Relaxed structures from a DFT study of interstitial H in amorphous In-Ga-Zn oxide (In:Ga:Zn = 3:2:1)

They can include metastable forms and reference structures, such as a clean host or a free molecule. Learned potentials proposed many of the starting structures, and made any amorphous part.

A periodic cell (Ga24HIn36O102Zn12, charge +1), relaxed in r2SCAN:
175
Lattice="13.0886 0 0 0 13.0886 0 0 0 13.0886" pbc="T T T"
O 8.312 9.945 0.001
O 2.787 0.643 0.056
O 5.151 2.92 0.157
O 3.051 10.802 0.217
O 10.657 0.267 0.358
O 3.741 5.358 0.398
Ga 7.603 8.282 0.378
In 12.64 7.292 0.556
O 3.232 8.127 0.623
O 0.089 1.391 0.806
O 11.612 5.334 1.057
O 10.786 8.231 1.125
In 7.157 11.508 1.096
O 8.05 4.74 1.208
O 0.464 9.173 1.198
O 5.486 10.29 1.174
Ga 1.832 1.546 1.347
H 10.949 9.208 1.301
Ga 8.36 2.84 1.38
O 10.168 3.021 1.449
Zn 4.659 6.85 1.383
O 5.654 0.095 1.479
O 11.076 10.724 1.536
In 3.722 12.258 1.536
Zn 11.552 1.8 1.827
In 4.212 3.82 1.775
In 0.645 4.693 1.769
O 2.15 3.282 1.901
O 7.765 7.584 2.139
Zn 2.128 8.348 2.218
Zn 10.255 12.387 2.161
O 5.456 5.404 2.471
Ga 7.225 5.808 2.526
O 0.768 6.668 2.469
O 8.465 11.854 2.629
O 2.623 0.585 2.688
In 10.528 4.491 2.832
In 9.699 8.085 2.937
Zn 4.983 9.59 2.947
In 12.682 10.127 2.85
O 7.666 2.295 2.969
O 12.441 3.562 3.007
Zn 6.005 1.282 3.064
O 11.4 0.466 3.195
O 4.037 7.906 3.177
O 3.796 11.122 3.326
O 4.605 2.661 3.594
O 10.21 6.265 3.698
O 0.616 11.714 3.708
O 1.251 9.055 3.832
O 11.123 9.285 3.934
O 6.357 10.397 4.112
Ga 12.888 0.172 4.154
O 7.391 5.294 4.285
Ga 7.81 12.045 4.359
O 6.152 12.981 4.387
In 2.994 1.507 4.545
In 0.725 7.038 4.534
O 0.835 1.674 4.598
Ga 0.089 3.39 4.656
O 9.758 3.619 4.672
Ga 8.476 2.241 4.783
In 2.241 10.742 4.759
O 8.936 0.408 4.886
In 5.729 4.104 4.871
O 1.113 4.899 4.875
O 3.948 5.255 4.914
Ga 3.987 7.159 4.869
O 8.746 8.218 4.885
Ga 4.945 11.656 4.946
In 8.912 6.118 5.412
O 3.305 12.719 5.446
O 6.771 2.428 5.542
In 6.931 9.014 5.496
O 5.578 7.401 5.737
In 10.219 9.594 5.749
O 8.496 10.907 5.734
O 2.414 7.376 5.822
O 4.095 10.162 5.801
O 12.333 0.016 5.941
Ga 2.599 4.615 5.979
O 12.285 3.208 6.239
O 12.76 7.554 6.205
O 2.6 2.762 6.298
In 10.291 0.223 6.459
O 1.078 10.486 6.542
Zn 5.995 1.008 6.585
Ga 10.536 3.678 6.624
O 10.476 5.516 6.586
O 9.395 2.233 6.742
O 11.128 11.019 6.924
O 5.949 12.144 6.856
O 5.752 4.577 7.018
In 0.268 1.631 7.129
Ga 6.074 6.383 7.229
O 7.862 6.721 7.189
Ga 12.889 11.662 7.169
In 1.268 8.562 7.28
Ga 11.497 6.851 7.361
Zn 3.056 12.576 7.385
O 10.3 8.294 7.473
O 6.754 9.442 7.527
Zn 4.999 10.313 7.505
O 4.191 1.057 7.822
O 2.466 5.042 7.763
In 7.776 11.401 7.757
O 1.17 12.921 7.807
O 9.142 12.965 8.172
O 11.61 1.138 8.255
O 6.638 1.72 8.453
Ga 6.14 3.56 8.547
Zn 0.666 4.822 8.565
In 8.269 8.212 8.62
In 8.713 2.022 8.742
In 2.977 2.605 8.655
O 10.463 3.738 8.746
O 12.275 5.963 8.744
O 0.796 2.909 8.789
O 5.369 6.936 8.807
O 2.733 8.441 8.791
O 12.87 8.662 8.813
O 3.891 11.294 8.755
In 11.12 9.762 8.937
O 9.066 10.182 9.016
In 3.345 6.402 9.065
O 12.335 11.529 9.1
O 7.825 3.983 9.184
In 5.296 0.035 9.306
O 4.589 3.733 9.527
O 6.763 11.749 9.588
Ga 9.344 4.895 9.673
O 9.436 6.733 9.736
In 10.723 12.817 9.651
In 11.798 2.518 9.899
Ga 3.226 9.925 9.862
O 2.45 0.889 10.002
In 0.944 12.553 9.975
O 1.504 5.787 10.243
In 13.019 7.232 10.289
O 9.827 1.507 10.463
O 7.451 8.653 10.551
O 1.791 10.772 10.613
O 12.523 0.694 10.901
In 5.817 7.432 10.92
O 4.021 6.324 11.025
In 7.91 10.741 10.976
O 4.931 0.965 11.123
O 10.794 9.13 11.09
O 4.404 9.249 11.129
O 9.773 11.827 11.226
Ga 9.938 7.52 11.353
O 2.772 3.25 11.518
O 12.353 3.7 11.497
Zn 1.132 4.184 11.496
Ga 3.191 1.45 11.571
O 9.55 4.584 11.592
O 6.52 5.396 11.56
In 4.661 4.331 11.702
O 11.553 6.611 11.764
O 0.896 8.117 11.931
Zn 9.159 0.628 12.172
In 2.485 6.698 12.343
Ga 11.235 4.828 12.4
O 12.755 11.537 12.401
O 7.403 12.487 12.366
Ga 8.051 5.259 12.491
In 1.233 10.152 12.55
O 8.691 7.033 12.61
In 10.79 10.657 12.582
Ga 12.362 0.24 12.695
In 6.142 1.126 12.768
O 7.982 2.055 12.899
O 0.869 5.543 12.983
Ga 4.385 9.467 12.989
O 5.835 7.9 13.084

A periodic cell (Ga24HIn36O102Zn12, charge +1), relaxed in HSE06:
175
Lattice="13.0886 0 0 0 13.0886 0 0 0 13.0886" pbc="T T T"
O 2.79 0.659 0.067
O 5.152 2.926 0.139
O 3.038 10.804 0.244
O 10.666 0.27 0.36
O 3.743 5.362 0.382
Ga 7.592 8.284 0.377
In 12.652 7.288 0.554
O 3.228 8.129 0.618
O 0.088 1.394 0.797
O 11.631 5.319 1.058
O 10.803 8.206 1.145
In 7.144 11.51 1.081
O 8.038 4.741 1.195
O 0.457 9.167 1.194
O 5.494 10.281 1.167
Ga 1.826 1.565 1.344
H 10.951 9.184 1.294
Ga 8.361 2.853 1.379
Zn 4.664 6.854 1.368
O 5.631 0.093 1.462
O 10.165 3.02 1.488
O 11.077 10.7 1.511
In 3.697 12.28 1.542
Zn 11.531 1.764 1.807
In 4.223 3.829 1.755
In 0.654 4.703 1.775
O 2.158 3.3 1.879
O 7.777 7.576 2.13
Zn 2.127 8.348 2.218
Zn 10.256 12.357 2.157
O 5.465 5.409 2.441
Ga 7.231 5.802 2.529
O 0.772 6.662 2.489
O 8.447 11.853 2.615
O 2.595 0.605 2.696
In 12.677 10.115 2.849
In 10.562 4.471 2.858
In 9.703 8.062 2.937
Zn 4.982 9.614 2.947
O 7.659 2.296 2.957
O 12.474 3.582 3.036
Zn 5.997 1.281 3.056
O 11.417 0.441 3.187
O 4.045 7.921 3.175
O 3.785 11.141 3.323
O 4.604 2.675 3.576
O 10.143 6.231 3.685
O 0.587 11.699 3.742
O 1.244 9.063 3.826
O 11.107 9.284 3.92
O 6.355 10.394 4.132
Ga 12.882 0.17 4.183
O 7.377 5.287 4.291
Ga 7.802 12.034 4.35
O 6.15 12.97 4.368
In 3.003 1.517 4.547
In 0.764 7.037 4.543
O 0.838 1.662 4.674
Ga 0.119 3.394 4.682
O 9.763 3.581 4.672
Ga 8.456 2.232 4.755
In 2.236 10.74 4.756
O 8.923 0.408 4.878
In 5.725 4.095 4.885
O 1.145 4.897 4.9
O 3.985 5.287 4.925
Ga 4.006 7.184 4.867
O 8.745 8.216 4.882
Ga 4.936 11.669 4.942
In 8.884 6.13 5.421
O 3.313 12.738 5.443
O 6.763 2.42 5.533
In 6.945 9.021 5.499
In 10.221 9.583 5.741
O 8.518 10.913 5.727
O 2.431 7.426 5.804
O 5.586 7.428 5.75
O 4.081 10.194 5.801
O 12.285 0.01 5.961
Ga 2.645 4.63 5.985
O 12.279 3.207 6.242
O 12.78 7.528 6.203
O 2.734 2.794 6.276
In 10.257 0.232 6.449
O 1.085 10.489 6.546
Zn 6.005 1.004 6.606
Ga 10.523 3.67 6.588
O 10.456 5.507 6.569
O 9.396 2.225 6.759
O 5.98 12.138 6.847
O 11.151 10.963 6.931
O 5.779 4.583 7.027
In 0.216 1.618 7.156
Ga 6.067 6.393 7.235
O 7.854 6.732 7.197
Ga 12.883 11.651 7.171
Ga 11.497 6.831 7.343
In 1.258 8.567 7.278
Zn 3.052 12.564 7.383
O 10.308 8.276 7.457
O 6.772 9.45 7.517
Zn 5.013 10.329 7.493
O 2.463 5.123 7.739
In 7.789 11.39 7.756
O 1.155 12.922 7.801
O 4.204 1.018 7.852
O 9.156 12.951 8.164
O 11.6 1.155 8.295
O 6.649 1.72 8.459
Zn 0.685 4.823 8.548
In 2.991 2.563 8.64
Ga 6.14 3.558 8.555
In 8.273 8.213 8.624
In 8.715 2.029 8.744
O 0.85 2.907 8.733
O 12.289 5.969 8.728
O 10.452 3.741 8.765
O 5.35 6.939 8.806
O 2.713 8.459 8.791
O 12.873 8.663 8.821
O 3.905 11.288 8.762
In 11.126 9.752 8.914
O 9.079 10.168 9.011
In 3.329 6.437 9.066
O 12.321 11.536 9.1
O 7.821 3.974 9.205
In 5.313 0.018 9.325
O 4.581 3.693 9.523
O 6.788 11.751 9.586
Ga 9.334 4.895 9.684
O 9.426 6.732 9.744
In 10.713 12.809 9.652
In 11.753 2.514 9.929
Ga 3.215 9.936 9.865
O 2.428 0.893 10.018
In 0.932 12.559 9.967
O 1.498 5.793 10.243
In 13.023 7.227 10.282
O 9.81 1.491 10.458
O 7.419 8.663 10.524
O 1.791 10.796 10.623
O 12.513 0.688 10.904
In 5.805 7.436 10.918
O 4.01 6.328 11.014
In 7.915 10.732 10.975
O 4.924 0.93 11.135
O 10.787 9.13 11.09
O 4.38 9.254 11.138
O 9.777 11.815 11.228
Ga 9.945 7.516 11.353
O 2.775 3.248 11.54
O 12.352 3.708 11.486
Zn 1.139 4.195 11.496
Ga 3.192 1.45 11.573
O 9.55 4.602 11.605
O 6.508 5.404 11.558
In 4.65 4.337 11.694
O 11.562 6.616 11.764
O 0.898 8.119 11.924
Zn 9.149 0.614 12.18
In 2.488 6.707 12.342
Ga 11.243 4.838 12.4
O 12.764 11.534 12.415
O 7.397 12.488 12.366
Ga 8.04 5.276 12.488
O 8.68 7.047 12.596
In 1.238 10.149 12.551
In 10.816 10.654 12.562
Ga 12.369 0.235 12.694
In 6.136 1.129 12.768
O 7.977 2.037 12.921
O 0.879 5.559 12.995
Ga 4.375 9.476 12.993
O 5.833 7.901 13.072
O 8.281 9.946 13.075

A periodic cell (Ga24HIn36O102Zn12, charge +1), relaxed in r2SCAN:
175
Lattice="13.0886 0 0 0 13.0886 0 0 0 13.0886" pbc="T T T"
O 2.819 0.642 0.022
O 8.317 9.916 0.052
O 5.163 2.918 0.15
O 3.06 10.817 0.158
O 10.766 0.443 0.299
O 3.733 5.364 0.404
Ga 7.6 8.239 0.353
In 12.564 7.357 0.536
O 3.214 8.143 0.617
O 0.148 1.309 0.822
H 10.788 12.669 0.846
O 11.6 5.384 1.038
O 10.84 8.513 0.977
In 7.158 11.492 1.129
O 8.043 4.706 1.199
O 0.463 9.246 1.166
O 5.466 10.296 1.188
Ga 1.89 1.563 1.325
Ga 8.405 2.816 1.361
O 10.21 3.061 1.398
Zn 4.634 6.862 1.391
O 5.669 0.086 1.505
In 3.728 12.25 1.501
O 10.998 11.363 1.64
Zn 11.605 1.834 1.779
In 4.239 3.829 1.772
In 0.679 4.736 1.752
O 2.171 3.297 1.898
O 7.802 7.577 2.108
Zn 2.075 8.418 2.189
O 0.743 6.716 2.417
O 5.474 5.425 2.46
Ga 7.246 5.818 2.501
O 2.697 0.615 2.664
In 12.551 10.264 2.678
In 10.55 4.527 2.799
In 9.783 8.173 2.769
O 8.316 11.71 2.792
O 7.77 2.15 2.933
Zn 4.969 9.571 2.946
O 12.465 3.6 2.97
Zn 10.027 12.493 2.964
Zn 6.034 1.261 3.101
O 4.009 7.908 3.16
O 11.36 0.701 3.315
O 3.716 11.083 3.292
O 4.656 2.677 3.584
O 10.256 6.341 3.619
O 0.555 11.779 3.636
O 1.143 9.102 3.776
O 11.062 9.445 3.86
Ga 12.893 0.241 4.151
O 6.247 10.37 4.235
O 7.429 5.296 4.257
In 3.011 1.552 4.524
In 0.682 7.09 4.482
Ga 7.622 11.928 4.498
O 6.036 12.972 4.493
O 0.859 1.718 4.586
Ga 0.091 3.421 4.631
O 9.788 3.599 4.629
In 2.105 10.747 4.722
O 8.967 0.275 4.834
Ga 8.536 2.179 4.758
O 1.116 4.934 4.825
Ga 3.966 7.161 4.847
O 8.768 8.263 4.78
In 5.768 4.11 4.869
O 3.975 5.264 4.904
Ga 4.768 11.636 4.864
In 8.947 6.195 5.332
O 3.22 12.746 5.403
O 6.816 2.396 5.477
In 6.977 8.966 5.57
In 10.219 9.586 5.726
O 2.378 7.4 5.763
O 5.527 7.435 5.753
O 3.952 10.243 5.849
O 8.428 10.845 5.825
O 12.341 0.036 5.932
Ga 2.593 4.651 5.941
O 12.294 3.236 6.224
O 12.723 7.544 6.179
O 2.647 2.806 6.268
In 10.29 0.144 6.501
Ga 10.52 3.661 6.55
O 0.989 10.452 6.512
Zn 5.993 1.021 6.565
O 10.42 5.506 6.577
O 9.42 2.167 6.686
O 11.072 11.074 6.873
O 5.822 4.576 6.997
O 5.99 12.203 7.05
In 0.237 1.629 7.123
O 7.837 6.858 7.077
Ga 6.074 6.392 7.212
Ga 12.855 11.659 7.153
Ga 11.477 6.833 7.347
In 1.262 8.541 7.261
Zn 3.072 12.572 7.349
O 10.303 8.304 7.465
Zn 4.992 10.35 7.472
O 6.714 9.445 7.593
O 2.443 5.092 7.718
O 4.204 1.062 7.778
O 1.174 12.906 7.762
In 7.777 11.383 7.861
O 9.16 12.947 8.238
O 11.623 1.08 8.288
O 6.661 1.73 8.434
Ga 6.155 3.559 8.547
Zn 0.66 4.81 8.528
In 2.993 2.599 8.597
In 8.261 8.212 8.641
In 8.745 1.998 8.733
O 10.454 3.67 8.723
O 12.246 5.926 8.722
O 0.811 2.898 8.758
O 5.388 6.887 8.816
O 2.745 8.43 8.762
O 12.878 8.616 8.803
O 3.884 11.307 8.757
In 11.137 9.714 8.99
In 3.346 6.387 9.064
O 9.094 10.17 9.064
O 12.334 11.489 9.071
O 7.841 3.967 9.179
In 5.341 0.009 9.256
O 4.58 3.751 9.491
Ga 9.369 4.856 9.659
O 9.417 6.693 9.697
O 6.808 11.746 9.711
In 10.735 12.737 9.744
Ga 3.236 9.913 9.837
In 11.807 2.471 9.902
In 0.995 12.542 9.886
O 2.482 0.895 9.959
O 1.499 5.755 10.214
In 13.012 7.185 10.279
O 9.85 1.455 10.482
O 7.476 8.625 10.591
O 1.78 10.757 10.57
O 12.598 0.632 10.884
In 5.81 7.425 10.916
O 4.004 6.325 11.03
In 7.993 10.716 11.035
O 4.974 0.959 11.092
O 10.773 9.07 11.08
O 4.399 9.233 11.113
Ga 9.929 7.462 11.323
O 9.867 11.742 11.404
Ga 3.231 1.438 11.529
O 2.785 3.235 11.521
O 12.357 3.646 11.504
Zn 1.139 4.163 11.479
O 9.558 4.552 11.577
O 6.511 5.383 11.56
In 4.651 4.33 11.697
O 11.545 6.559 11.721
O 0.87 8.101 11.925
Zn 9.137 0.575 12.152
Ga 11.245 4.798 12.4
In 2.465 6.697 12.354
O 7.44 12.481 12.428
Ga 8.05 5.213 12.475
In 1.228 10.151 12.502
O 12.668 11.427 12.493
O 8.697 6.987 12.603
Ga 12.502 0.156 12.658
In 6.149 1.117 12.773
O 8.001 2.041 12.882
O 0.854 5.521 12.947
In 10.713 10.344 12.867
Ga 4.381 9.466 12.974
O 5.822 7.906 13.079

A periodic cell (Ga24HIn36O102Zn12, charge +1), relaxed in HSE06:
175
Lattice="13.0886 0 0 0 13.0886 0 0 0 13.0886" pbc="T T T"
O 2.82 0.65 0.029
O 8.304 9.917 0.047
O 5.164 2.923 0.129
O 3.031 10.81 0.188
O 10.76 0.412 0.314
O 3.734 5.365 0.386
Ga 7.595 8.242 0.355
In 12.566 7.355 0.534
O 3.207 8.14 0.609
O 0.146 1.291 0.824
H 10.782 12.644 0.851
O 11.611 5.383 1.04
O 10.83 8.488 0.967
In 7.139 11.494 1.116
O 8.042 4.702 1.193
O 0.441 9.24 1.169
O 5.46 10.298 1.174
Ga 1.886 1.574 1.321
Ga 8.411 2.822 1.366
O 10.214 3.051 1.429
Zn 4.64 6.866 1.374
O 5.646 0.086 1.487
In 3.706 12.265 1.5
O 10.999 11.328 1.649
In 4.253 3.837 1.748
Zn 11.604 1.81 1.787
In 0.693 4.748 1.756
O 2.179 3.311 1.866
O 7.814 7.569 2.102
Zn 2.068 8.419 2.18
O 5.489 5.429 2.418
O 0.746 6.712 2.434
Ga 7.256 5.811 2.505
O 2.689 0.632 2.665
In 12.553 10.256 2.699
In 10.579 4.516 2.809
In 9.791 8.148 2.763
O 8.29 11.739 2.771
O 7.761 2.155 2.929
Zn 4.962 9.597 2.939
O 12.494 3.628 2.994
Zn 10.028 12.474 2.954
Zn 6.026 1.263 3.086
O 4.026 7.923 3.152
O 11.376 0.676 3.321
O 3.703 11.103 3.29
O 4.663 2.697 3.564
O 10.186 6.31 3.604
O 0.528 11.771 3.69
O 1.143 9.114 3.767
O 11.062 9.407 3.857
Ga 12.902 0.256 4.186
O 6.239 10.381 4.239
O 7.416 5.292 4.265
In 3.027 1.567 4.522
In 0.731 7.094 4.49
Ga 7.608 11.929 4.484
O 6.029 12.977 4.49
O 0.883 1.727 4.607
Ga 0.136 3.431 4.648
O 9.794 3.563 4.61
Ga 8.522 2.167 4.736
In 2.101 10.74 4.729
O 8.957 0.275 4.822
O 1.162 4.937 4.836
Ga 3.997 7.191 4.842
O 8.761 8.262 4.789
In 5.768 4.101 4.885
O 4.02 5.304 4.908
Ga 4.749 11.66 4.851
In 8.919 6.208 5.342
O 3.221 12.772 5.402
O 6.82 2.398 5.481
In 6.984 8.992 5.562
O 2.407 7.478 5.733
In 10.214 9.581 5.717
O 5.548 7.465 5.763
O 8.432 10.851 5.806
Ga 2.65 4.669 5.943
O 3.945 10.287 5.854
O 12.325 0.083 5.965
O 2.8 2.846 6.242
O 12.304 3.24 6.221
O 12.763 7.506 6.183
In 10.265 0.12 6.473
Ga 10.519 3.65 6.475
O 0.98 10.448 6.515
Zn 6.006 1.015 6.579
O 10.412 5.494 6.55
O 9.445 2.156 6.688
O 11.07 11.099 6.799
O 5.844 4.589 7.005
O 7.845 6.849 7.103
Ga 12.841 11.657 7.143
O 6.024 12.2 7.059
In 0.178 1.629 7.188
Ga 6.076 6.407 7.218
Ga 11.485 6.811 7.325
In 1.257 8.541 7.264
O 10.337 8.302 7.448
Zn 3.061 12.559 7.352
Zn 5.012 10.37 7.466
O 6.738 9.451 7.579
O 2.428 5.222 7.67
O 4.216 1.018 7.808
O 1.153 12.899 7.772
In 7.797 11.374 7.858
O 9.172 12.943 8.22
O 11.618 1.102 8.364
O 6.675 1.731 8.431
Ga 6.157 3.556 8.547
Zn 0.686 4.817 8.501
In 3.02 2.547 8.593
In 8.263 8.214 8.643
In 8.753 2.008 8.717
O 0.905 2.91 8.694
O 12.259 5.926 8.706
O 10.434 3.665 8.769
O 5.375 6.897 8.816
O 2.728 8.45 8.766
O 12.89 8.612 8.823
O 3.897 11.299 8.767
In 11.146 9.681 9.01
O 9.115 10.154 9.046
O 12.295 11.48 9.05
In 3.337 6.424 9.062
O 7.831 3.957 9.201
In 5.366 13.076 9.264
O 4.576 3.717 9.479
Ga 9.35 4.858 9.674
O 9.408 6.694 9.705
O 6.839 11.742 9.705
In 10.708 12.717 9.743
Ga 3.219 9.928 9.844
In 0.965 12.541 9.885
O 2.45 0.885 9.978
In 11.716 2.456 9.978
O 1.497 5.752 10.214
In 13.019 7.165 10.275
O 9.809 1.424 10.485
O 7.447 8.638 10.565
O 1.768 10.776 10.584
O 12.573 0.608 10.904
In 5.798 7.43 10.918
O 3.993 6.33 11.019
In 7.993 10.703 11.035
O 4.967 0.923 11.095
O 10.757 9.064 11.088
O 4.375 9.24 11.121
Ga 9.932 7.451 11.328
O 9.86 11.718 11.404
Ga 3.228 1.429 11.527
O 2.792 3.226 11.529
O 12.354 3.644 11.513
Zn 1.146 4.165 11.476
O 9.554 4.569 11.595
O 6.495 5.39 11.563
In 4.639 4.334 11.685
O 11.551 6.558 11.717
O 0.865 8.094 11.926
Zn 9.117 0.548 12.165
Ga 11.249 4.808 12.404
In 2.465 6.697 12.352
O 7.422 12.473 12.425
Ga 8.035 5.224 12.478
In 1.216 10.141 12.506
O 12.656 11.404 12.51
O 8.677 6.995 12.586
Ga 12.495 0.13 12.673
In 6.139 1.118 12.768
O 7.993 2.012 12.913
In 10.71 10.327 12.874
O 0.859 5.527 12.954
Ga 4.362 9.473 12.975
O 5.822 7.915 13.068

A periodic cell (Ga24HIn36O102Zn12, charge +1), relaxed in r2SCAN:
175
Lattice="13.0886 0 0 0 13.0886 0 0 0 13.0886" pbc="T T T"
O 2.846 0.666 0.08
O 8.306 9.936 0.051
O 5.153 2.948 0.155
O 3.021 10.818 0.208
O 10.613 0.483 0.402
O 3.71 5.364 0.396
Ga 7.595 8.258 0.365
In 12.568 7.337 0.545
O 3.213 8.125 0.6
O 0.111 1.27 0.745
O 10.8 8.442 0.928
O 11.593 5.338 1.065
In 7.07 11.496 1.066
O 8.022 4.738 1.191
O 0.49 9.186 1.197
O 5.438 10.27 1.175
Ga 1.828 1.549 1.333
Ga 8.336 2.857 1.388
Zn 4.649 6.863 1.361
O 5.616 0.093 1.48
O 10.14 3.05 1.514
Zn 11.621 1.932 1.641
In 3.674 12.264 1.556
O 11.277 11.194 1.65
In 4.206 3.841 1.771
In 0.65 4.724 1.769
O 2.133 3.285 1.881
Zn 9.975 12.551 1.992
O 7.803 7.587 2.118
Zn 2.112 8.361 2.198
O 5.463 5.432 2.447
H 12.009 12.787 2.401
Ga 7.232 5.831 2.512
O 0.736 6.688 2.459
O 8.353 11.878 2.612
O 2.561 0.6 2.724
In 9.802 8.141 2.76
In 12.661 10.133 2.818
In 10.546 4.518 2.866
O 11.706 0.412 3.01
O 7.675 2.277 2.977
O 12.459 3.54 3.011
Zn 4.978 9.608 2.967
Zn 6.011 1.276 3.053
O 4.03 7.93 3.153
O 3.793 11.14 3.342
O 4.633 2.678 3.568
O 10.236 6.329 3.648
O 1.238 9.059 3.821
O 0.637 11.7 3.761
O 11.156 9.255 3.914
O 6.349 10.425 4.138
Ga 13.074 0.194 4.269
O 7.42 5.3 4.265
Ga 7.782 12.05 4.376
O 6.141 13.011 4.423
In 0.715 7.057 4.521
In 3.061 1.538 4.568
O 0.902 1.726 4.73
Ga 0.099 3.42 4.68
O 9.779 3.604 4.674
O 9.016 0.395 4.789
Ga 8.487 2.227 4.787
Ga 3.993 7.187 4.843
O 8.762 8.273 4.789
In 2.242 10.7 4.774
In 5.752 4.114 4.87
O 1.142 4.91 4.854
O 3.983 5.292 4.878
Ga 4.932 11.671 4.973
In 8.929 6.204 5.359
In 6.961 9.015 5.49
O 3.302 12.732 5.459
O 6.785 2.428 5.552
O 5.574 7.436 5.727
In 10.223 9.587 5.71
O 8.505 10.944 5.747
O 2.417 7.404 5.787
O 4.082 10.163 5.808
O 12.301 0.055 5.941
Ga 2.645 4.661 5.959
O 12.758 7.519 6.211
O 2.82 2.837 6.284
O 12.275 3.237 6.255
In 10.244 0.123 6.473
Zn 5.974 1.011 6.594
Ga 10.503 3.669 6.597
O 10.431 5.515 6.58
O 1.065 10.467 6.556
O 9.402 2.181 6.723
O 11.104 11.053 6.861
O 5.943 12.136 6.871
O 5.774 4.602 7.006
O 7.857 6.797 7.128
In 0.169 1.623 7.195
Ga 6.079 6.41 7.213
Ga 12.869 11.64 7.17
In 1.269 8.533 7.28
Ga 11.479 6.833 7.359
Zn 3.03 12.555 7.396
O 10.302 8.304 7.461
O 6.758 9.444 7.526
Zn 4.991 10.287 7.508
O 2.413 5.133 7.715
O 4.185 1.012 7.839
In 7.755 11.386 7.781
O 1.136 12.909 7.8
O 9.123 12.94 8.21
O 11.569 1.088 8.33
O 6.622 1.717 8.446
Ga 6.128 3.564 8.534
Zn 0.649 4.811 8.54
In 2.983 2.578 8.614
In 8.271 8.22 8.626
In 8.704 1.995 8.729
O 12.235 5.926 8.742
O 0.83 2.901 8.76
O 10.439 3.686 8.752
O 5.375 6.936 8.803
O 2.742 8.432 8.782
O 12.874 8.622 8.807
O 3.891 11.281 8.754
In 11.127 9.712 8.981
O 9.086 10.2 9.033
In 3.347 6.387 9.062
O 12.303 11.492 9.077
O 7.813 3.962 9.173
In 5.303 0.003 9.316
O 4.557 3.753 9.489
O 6.779 11.732 9.628
Ga 9.332 4.865 9.666
O 9.403 6.698 9.71
In 10.675 12.721 9.743
Ga 3.212 9.917 9.855
O 2.409 0.871 10.006
In 11.719 2.454 9.969
In 0.902 12.536 9.967
O 1.489 5.759 10.236
In 12.997 7.192 10.285
O 9.767 1.444 10.482
O 7.455 8.658 10.556
O 1.773 10.765 10.598
O 12.461 0.613 10.934
In 5.809 7.438 10.914
O 4.003 6.333 11.025
In 7.981 10.734 11.001
O 4.92 0.98 11.107
O 10.77 9.062 11.06
O 4.391 9.252 11.123
Ga 9.921 7.465 11.334
O 9.851 11.731 11.423
O 2.758 3.239 11.524
O 12.332 3.644 11.532
Zn 1.111 4.167 11.49
O 6.496 5.383 11.532
Ga 3.171 1.438 11.556
O 9.534 4.552 11.589
In 4.632 4.334 11.691
O 11.533 6.556 11.737
O 0.856 8.104 11.923
Zn 9.106 0.598 12.182
In 2.447 6.691 12.335
Ga 11.221 4.811 12.409
O 12.643 11.397 12.369
O 7.378 12.494 12.365
Ga 8.021 5.23 12.471
In 1.208 10.141 12.529
O 8.662 7.001 12.585
Ga 12.27 0.075 12.71
In 6.105 1.14 12.772
O 7.955 2.051 12.922
In 10.758 10.314 12.859
O 0.832 5.535 12.968
Ga 4.345 9.473 12.976
O 5.828 7.898 13.071
